Relaxed surfaces of Y10S19 (P42/n)

Miller indices refer to the conventional cell with roughly a = 8.6 Å, c = 15.7 Å. A slab's termination, or an adsorbate's site, needn't be the most stable one. Unless it was free, the lattice is the bulk crystal's, which may come from another functional.

A (001) slab with O added as an adsorbate (1 O, 38 S and 20 Y atoms), relaxed in r2SCAN+rVV10 with the first 39 atoms held:
59
Lattice="8.6348 0 0 0 8.6348 0 0 0 29.0776" pbc="T T F"
S 0.479 1.273 6.346
S 3.838 3.044 6.346
S 7.299 4.724 6.436
S 2.159 6.476 6.367
S 5.654 8.229 6.436
Y 3.084 0.465 7.059
Y 1.233 3.853 7.059
Y 6.476 2.159 7.259
Y 4.671 5.638 7.374
Y 8.282 7.314 7.374
S 0.613 5.307 9.35
S 3.705 7.645 9.35
S 7.641 0.627 9.362
S 4.566 1.66 9.351
S 8.386 2.658 9.351
S 5.311 3.691 9.362
S 2.648 4.572 9.359
S 6.476 6.476 9.365
S 1.669 8.381 9.359
Y 7.323 4.67 11.38
Y 5.629 8.282 11.38
Y 2.159 6.476 11.469
Y 0.469 1.259 11.655
Y 3.848 3.059 11.655
S 4.735 5.629 12.154
S 8.218 7.323 12.154
S 3.032 0.462 12.315
S 6.476 2.159 12.277
S 1.286 3.856 12.315
S 7.349 4.779 14.263
S 2.159 6.476 14.301
S 5.603 8.173 14.263
S 0.417 1.311 14.424
S 3.9 3.006 14.424
Y 4.787 5.576 14.923
Y 8.166 7.376 14.923
Y 6.476 2.159 15.108
Y 3.006 0.353 15.198
Y 1.311 3.965 15.198
S 6.999 0.251 17.209
S 4.958 0.955 17.218
S 2.15 2.141 17.189
S 8.021 3.339 17.238
S 3.333 4.91 17.219
S 0.257 5.996 17.217
S 1.001 8.038 17.185
S 5.986 4.078 17.256
S 4.094 6.926 17.285
Y 0.396 1.356 19.216
Y 3.962 2.891 19.16
Y 2.122 6.527 19.287
Y 7.488 4.844 19.525
Y 5.686 8.21 19.555
S 3.079 0.396 20.145
S 6.531 2.207 20.216
S 1.369 3.915 20.16
O 5.693 6.044 20.154
S 8.322 7.471 20.265
S 4.219 5.276 20.561

A (001) slab with O added as an adsorbate (1 O, 38 S and 20 Y atoms), relaxed in r2SCAN+rVV10 with the first 39 atoms held:
59
Lattice="8.6348 0 0 0 8.6348 0 0 0 29.0776" pbc="T T F"
S 0.479 1.273 6.346
S 3.838 3.044 6.346
S 7.299 4.724 6.436
S 2.159 6.476 6.367
S 5.654 8.229 6.436
Y 3.084 0.465 7.059
Y 1.233 3.853 7.059
Y 6.476 2.159 7.259
Y 4.671 5.638 7.374
Y 8.282 7.314 7.374
S 0.613 5.307 9.35
S 3.705 7.645 9.35
S 7.641 0.627 9.362
S 4.566 1.66 9.351
S 8.386 2.658 9.351
S 5.311 3.691 9.362
S 2.648 4.572 9.359
S 6.476 6.476 9.365
S 1.669 8.381 9.359
Y 7.323 4.67 11.38
Y 5.629 8.282 11.38
Y 2.159 6.476 11.469
Y 0.469 1.259 11.655
Y 3.848 3.059 11.655
S 4.735 5.629 12.154
S 8.218 7.323 12.154
S 3.032 0.462 12.315
S 6.476 2.159 12.277
S 1.286 3.856 12.315
S 7.349 4.779 14.263
S 2.159 6.476 14.301
S 5.603 8.173 14.263
S 0.417 1.311 14.424
S 3.9 3.006 14.424
Y 4.787 5.576 14.923
Y 8.166 7.376 14.923
Y 6.476 2.159 15.108
Y 3.006 0.353 15.198
Y 1.311 3.965 15.198
S 6.954 0.255 17.221
S 4.922 1.012 17.195
S 2.189 2.167 17.18
S 8.019 3.344 17.224
S 5.996 4.078 17.226
S 3.311 4.948 17.21
S 4.05 6.975 17.205
S 0.207 5.985 17.268
S 0.964 7.998 17.29
Y 0.381 1.419 19.174
Y 4 2.997 19.181
Y 2.159 6.403 19.363
Y 5.434 8.199 19.474
Y 7.478 4.764 19.571
S 2.952 0.381 20.142
S 1.445 3.804 20.146
S 6.488 2.174 20.224
S 4.881 5.605 20.22
O 0.094 6.493 20.322
S 7.936 7.971 20.62

A (001) slab with S added as an adsorbate (39 S and 20 Y atoms), relaxed in r2SCAN+rVV10 with the first 39 atoms held:
59
Lattice="8.6348 0 0 0 8.6348 0 0 0 29.0776" pbc="T T F"
S 0.479 1.273 6.346
S 3.838 3.044 6.346
S 7.299 4.724 6.436
S 2.159 6.476 6.367
S 5.654 8.229 6.436
Y 3.084 0.465 7.059
Y 1.233 3.853 7.059
Y 6.476 2.159 7.259
Y 4.671 5.638 7.374
Y 8.282 7.314 7.374
S 0.613 5.307 9.35
S 3.705 7.645 9.35
S 7.641 0.627 9.362
S 4.566 1.66 9.351
S 8.386 2.658 9.351
S 5.311 3.691 9.362
S 2.648 4.572 9.359
S 6.476 6.476 9.365
S 1.669 8.381 9.359
Y 7.323 4.67 11.38
Y 5.629 8.282 11.38
Y 2.159 6.476 11.469
Y 0.469 1.259 11.655
Y 3.848 3.059 11.655
S 4.735 5.629 12.154
S 8.218 7.323 12.154
S 3.032 0.462 12.315
S 6.476 2.159 12.277
S 1.286 3.856 12.315
S 7.349 4.779 14.263
S 2.159 6.476 14.301
S 5.603 8.173 14.263
S 0.417 1.311 14.424
S 3.9 3.006 14.424
Y 4.787 5.576 14.923
Y 8.166 7.376 14.923
Y 6.476 2.159 15.108
Y 3.006 0.353 15.198
Y 1.311 3.965 15.198
S 6.99 0.237 17.186
S 4.956 0.967 17.206
S 2.152 2.159 17.17
S 8.034 3.31 17.204
S 0.266 5.954 17.18
S 1.013 7.99 17.178
S 6.001 4.062 17.255
S 3.37 4.938 17.325
S 4.132 6.942 17.332
Y 0.381 1.311 19.162
Y 3.961 2.874 19.197
Y 2.073 6.539 19.333
Y 7.528 4.695 19.528
Y 5.588 8.26 19.554
S 2.903 0.504 20.116
S 1.373 3.894 20.133
S 6.559 2.056 20.203
S 8.111 7.302 20.21
S 5.171 4.639 20.914
S 4.194 6.49 21.033

A (001) slab with S added as an adsorbate (39 S and 20 Y atoms), relaxed in r2SCAN+rVV10 with the first 39 atoms held:
59
Lattice="8.6348 0 0 0 8.6348 0 0 0 29.0776" pbc="T T F"
S 0.479 1.273 6.346
S 3.838 3.044 6.346
S 7.299 4.724 6.436
S 2.159 6.476 6.367
S 5.654 8.229 6.436
Y 3.084 0.465 7.059
Y 1.233 3.853 7.059
Y 6.476 2.159 7.259
Y 4.671 5.638 7.374
Y 8.282 7.314 7.374
S 0.613 5.307 9.35
S 3.705 7.645 9.35
S 7.641 0.627 9.362
S 4.566 1.66 9.351
S 8.386 2.658 9.351
S 5.311 3.691 9.362
S 2.648 4.572 9.359
S 6.476 6.476 9.365
S 1.669 8.381 9.359
Y 7.323 4.67 11.38
Y 5.629 8.282 11.38
Y 2.159 6.476 11.469
Y 0.469 1.259 11.655
Y 3.848 3.059 11.655
S 4.735 5.629 12.154
S 8.218 7.323 12.154
S 3.032 0.462 12.315
S 6.476 2.159 12.277
S 1.286 3.856 12.315
S 7.349 4.779 14.263
S 2.159 6.476 14.301
S 5.603 8.173 14.263
S 0.417 1.311 14.424
S 3.9 3.006 14.424
Y 4.787 5.576 14.923
Y 8.166 7.376 14.923
Y 6.476 2.159 15.108
Y 3.006 0.353 15.198
Y 1.311 3.965 15.198
S 2.16 2.161 17.188
S 3.331 4.939 17.181
S 0.259 5.985 17.205
S 4.06 6.971 17.201
S 0.985 8.017 17.184
S 6.931 0.291 17.269
S 4.895 1.008 17.256
S 8.06 3.304 17.267
S 6.027 4.023 17.278
Y 0.483 1.29 19.238
Y 3.859 3.029 19.219
Y 2.166 6.476 19.281
Y 7.476 4.894 19.491
Y 5.496 8.052 19.481
S 2.897 0.337 20.132
S 1.444 3.983 20.132
S 4.816 5.545 20.215
S 8.151 7.408 20.22
S 5.54 1.723 20.913
S 7.448 2.602 20.937

A (001) slab (38 S and 20 Y atoms), relaxed in r2SCAN+rVV10 with the first 39 atoms held:
58
Lattice="8.6348 0 0 0 8.6348 0 0 0 29.0776" pbc="T T F"
S 0.479 1.273 6.346
S 3.838 3.044 6.346
S 7.299 4.724 6.436
S 2.159 6.476 6.367
S 5.654 8.229 6.436
Y 3.084 0.465 7.059
Y 1.233 3.853 7.059
Y 6.476 2.159 7.259
Y 4.671 5.638 7.374
Y 8.282 7.314 7.374
S 0.613 5.307 9.35
S 3.705 7.645 9.35
S 7.641 0.627 9.362
S 4.566 1.66 9.351
S 8.386 2.658 9.351
S 5.311 3.691 9.362
S 2.648 4.572 9.359
S 6.476 6.476 9.365
S 1.669 8.381 9.359
Y 7.323 4.67 11.38
Y 5.629 8.282 11.38
Y 2.159 6.476 11.469
Y 0.469 1.259 11.655
Y 3.848 3.059 11.655
S 4.735 5.629 12.154
S 8.218 7.323 12.154
S 3.032 0.462 12.315
S 6.476 2.159 12.277
S 1.286 3.856 12.315
S 7.349 4.779 14.263
S 2.159 6.476 14.301
S 5.603 8.173 14.263
S 0.417 1.311 14.424
S 3.9 3.006 14.424
Y 4.787 5.576 14.923
Y 8.166 7.376 14.923
Y 6.476 2.159 15.108
Y 3.006 0.353 15.198
Y 1.311 3.965 15.198
S 6.958 0.247 17.223
S 4.925 0.987 17.231
S 2.15 2.155 17.212
S 8.012 3.324 17.227
S 5.976 4.06 17.218
S 3.315 4.944 17.215
S 0.238 5.972 17.226
S 4.06 6.975 17.227
S 0.986 8.002 17.218
Y 0.334 1.311 19.202
Y 3.946 2.991 19.205
Y 2.141 6.469 19.318
Y 7.384 4.772 19.517
Y 5.532 8.159 19.515
S 2.963 0.397 20.14
S 1.319 3.904 20.14
S 6.456 2.151 20.211
S 4.776 5.582 20.232
S 8.136 7.35 20.232

A (001) slab (38 S and 20 Y atoms), relaxed in HSE06+D4 with the first 39 atoms held:
58
Lattice="8.6348 0 0 0 8.6348 0 0 0 29.0776" pbc="T T F"
S 0.479 1.273 6.346
S 3.838 3.044 6.346
S 7.299 4.724 6.436
S 2.159 6.476 6.367
S 5.654 8.229 6.436
Y 3.084 0.465 7.059
Y 1.233 3.853 7.059
Y 6.476 2.159 7.259
Y 4.671 5.638 7.374
Y 8.282 7.314 7.374
S 0.613 5.307 9.35
S 3.705 7.645 9.35
S 7.641 0.627 9.362
S 4.566 1.66 9.351
S 8.386 2.658 9.351
S 5.311 3.691 9.362
S 2.648 4.572 9.359
S 6.476 6.476 9.365
S 1.669 8.381 9.359
Y 7.323 4.67 11.38
Y 5.629 8.282 11.38
Y 2.159 6.476 11.469
Y 0.469 1.259 11.655
Y 3.848 3.059 11.655
S 4.735 5.629 12.154
S 8.218 7.323 12.154
S 3.032 0.462 12.315
S 6.476 2.159 12.277
S 1.286 3.856 12.315
S 7.349 4.779 14.263
S 2.159 6.476 14.301
S 5.603 8.173 14.263
S 0.417 1.311 14.424
S 3.9 3.006 14.424
Y 4.787 5.576 14.923
Y 8.166 7.376 14.923
Y 6.476 2.159 15.108
Y 3.006 0.353 15.198
Y 1.311 3.965 15.198
S 6.939 0.253 17.195
S 4.941 0.988 17.2
S 2.159 2.159 17.187
S 8.011 3.329 17.2
S 6.013 4.065 17.195
S 3.325 4.956 17.192
S 0.248 6 17.2
S 4.069 6.952 17.2
S 0.993 7.996 17.192
Y 0.344 1.32 19.148
Y 3.973 2.997 19.148
Y 2.159 6.476 19.273
Y 7.406 4.788 19.471
Y 5.546 8.164 19.471
S 2.982 0.4 20.076
S 6.476 2.159 20.147
S 1.336 3.917 20.076
S 4.8 5.588 20.17
S 8.152 7.364 20.17

A (001) slab with O added as an adsorbate (1 O, 38 S and 20 Y atoms), relaxed in HSE06+D4 with the first 39 atoms held:
59
Lattice="8.6348 0 0 0 8.6348 0 0 0 29.0776" pbc="T T F"
S 0.479 1.273 6.346
S 3.838 3.044 6.346
S 7.299 4.724 6.436
S 2.159 6.476 6.367
S 5.654 8.229 6.436
Y 3.084 0.465 7.059
Y 1.233 3.853 7.059
Y 6.476 2.159 7.259
Y 4.671 5.638 7.374
Y 8.282 7.314 7.374
S 0.613 5.307 9.35
S 3.705 7.645 9.35
S 7.641 0.627 9.362
S 4.566 1.66 9.351
S 8.386 2.658 9.351
S 5.311 3.691 9.362
S 2.648 4.572 9.359
S 6.476 6.476 9.365
S 1.669 8.381 9.359
Y 7.323 4.67 11.38
Y 5.629 8.282 11.38
Y 2.159 6.476 11.469
Y 0.469 1.259 11.655
Y 3.848 3.059 11.655
S 4.735 5.629 12.154
S 8.218 7.323 12.154
S 3.032 0.462 12.315
S 6.476 2.159 12.277
S 1.286 3.856 12.315
S 7.349 4.779 14.263
S 2.159 6.476 14.301
S 5.603 8.173 14.263
S 0.417 1.311 14.424
S 3.9 3.006 14.424
Y 4.787 5.576 14.923
Y 8.166 7.376 14.923
Y 6.476 2.159 15.108
Y 3.006 0.353 15.198
Y 1.311 3.965 15.198
S 6.967 0.246 17.18
S 4.962 0.952 17.188
S 2.146 2.138 17.161
S 8.014 3.337 17.211
S 6.014 4.078 17.225
S 3.327 4.908 17.19
S 0.259 6.026 17.193
S 1.001 8.031 17.16
S 4.083 6.896 17.257
Y 3.963 2.887 19.105
Y 0.389 1.363 19.161
Y 2.123 6.528 19.244
Y 7.494 4.855 19.477
Y 5.685 8.206 19.512
S 3.08 0.392 20.08
S 6.528 2.2 20.147
S 1.364 3.924 20.09
O 5.693 6.04 20.081
S 8.32 7.478 20.201
S 4.235 5.279 20.489

A (001) slab with S added as an adsorbate (39 S and 20 Y atoms), relaxed in HSE06+D4 with the first 39 atoms held:
59
Lattice="8.6348 0 0 0 8.6348 0 0 0 29.0776" pbc="T T F"
S 0.479 1.273 6.346
S 3.838 3.044 6.346
S 7.299 4.724 6.436
S 2.159 6.476 6.367
S 5.654 8.229 6.436
Y 3.084 0.465 7.059
Y 1.233 3.853 7.059
Y 6.476 2.159 7.259
Y 4.671 5.638 7.374
Y 8.282 7.314 7.374
S 0.613 5.307 9.35
S 3.705 7.645 9.35
S 7.641 0.627 9.362
S 4.566 1.66 9.351
S 8.386 2.658 9.351
S 5.311 3.691 9.362
S 2.648 4.572 9.359
S 6.476 6.476 9.365
S 1.669 8.381 9.359
Y 7.323 4.67 11.38
Y 5.629 8.282 11.38
Y 2.159 6.476 11.469
Y 0.469 1.259 11.655
Y 3.848 3.059 11.655
S 4.735 5.629 12.154
S 8.218 7.323 12.154
S 3.032 0.462 12.315
S 6.476 2.159 12.277
S 1.286 3.856 12.315
S 7.349 4.779 14.263
S 2.159 6.476 14.301
S 5.603 8.173 14.263
S 0.417 1.311 14.424
S 3.9 3.006 14.424
Y 4.787 5.576 14.923
Y 8.166 7.376 14.923
Y 6.476 2.159 15.108
Y 3.006 0.353 15.198
Y 1.311 3.965 15.198
S 6.903 0.289 17.248
S 4.902 1.007 17.231
S 2.158 2.16 17.162
S 8.051 3.307 17.232
S 6.05 4.024 17.248
S 3.331 4.949 17.157
S 0.265 6.005 17.177
S 4.053 6.948 17.177
S 0.985 8.005 17.157
Y 0.475 1.285 19.177
Y 3.843 3.03 19.177
Y 2.159 6.477 19.243
Y 7.47 4.902 19.439
Y 5.48 8.045 19.439
S 2.889 0.333 20.063
S 1.429 3.985 20.064
S 4.803 5.543 20.149
S 8.146 7.404 20.15
S 5.529 1.719 20.841
S 7.423 2.594 20.843
